Relaxed structures from a DFT study of the gas-phase reaction Mo(CO)5 + Si(NH2)4 → MoH(NHSi(NH2)3)(CO)5; second reactant: a molecular model of an amino group, surface modeled: silicon nitride

They can include metastable forms and fragments. Learned potentials proposed many of the starting structures.

A free molecule (5 C, 8 H, 1 Mo, 4 N, 5 O and 1 Si atoms, singlet), relaxed in ωB97X-D3(BJ):
24
pbc="F F F"
Mo -0.569 1.338 -0.68
C 1.326 1.456 0.168
O 2.385 1.622 0.548
C -0.906 3.351 -0.536
O -1.106 4.472 -0.479
C -2.395 1.108 -1.6
O -3.398 0.976 -2.123
C 0.277 2.03 -2.327
O 0.776 2.493 -3.27
C -1.421 1.337 1.291
O -1.855 1.229 2.331
H 0.132 0.654 -2.184
N -0.777 -0.683 -0.081
H -1.456 -1.224 -0.597
Si 0.445 -1.636 0.632
N 1.991 -1.817 -0.108
H 2.082 -2.347 -0.961
H 2.703 -1.11 -0.031
N 0.861 -0.823 2.108
H 0.122 -0.627 2.767
H 1.683 -1.142 2.601
N -0.177 -3.245 0.658
H 0.417 -4 0.965
H -1.139 -3.414 0.909

The reactants' complex (5 C, 8 H, 1 Mo, 4 N, 5 O and 1 Si atoms, singlet), relaxed in ωB97X-D3(BJ):
24
pbc="F F F"
Mo -1.085 -1.232 -0.348
C -2.614 -2.041 -1.296
O -3.506 -2.521 -1.846
C -0.893 -3.001 0.687
O -0.842 -4.01 1.223
C -1.438 0.433 -1.474
O -1.721 1.312 -2.152
C 0.15 -1.954 -1.816
O 0.793 -2.37 -2.667
C -2.388 -0.538 1.073
O -3.161 -0.17 1.833
N 1.781 1.117 -1.143
H 2.271 1.889 -1.569
H 1.261 0.591 -1.826
Si 1.238 1.256 0.471
N 2.565 1.922 1.31
H 2.478 2.305 2.237
H 3.518 1.722 1.054
N -0.104 2.173 1.001
H -0.03 3.177 1.046
H -1.047 1.883 0.801
N 0.755 -0.403 0.864
H 0.504 -0.488 1.843
H 1.515 -1.054 0.694
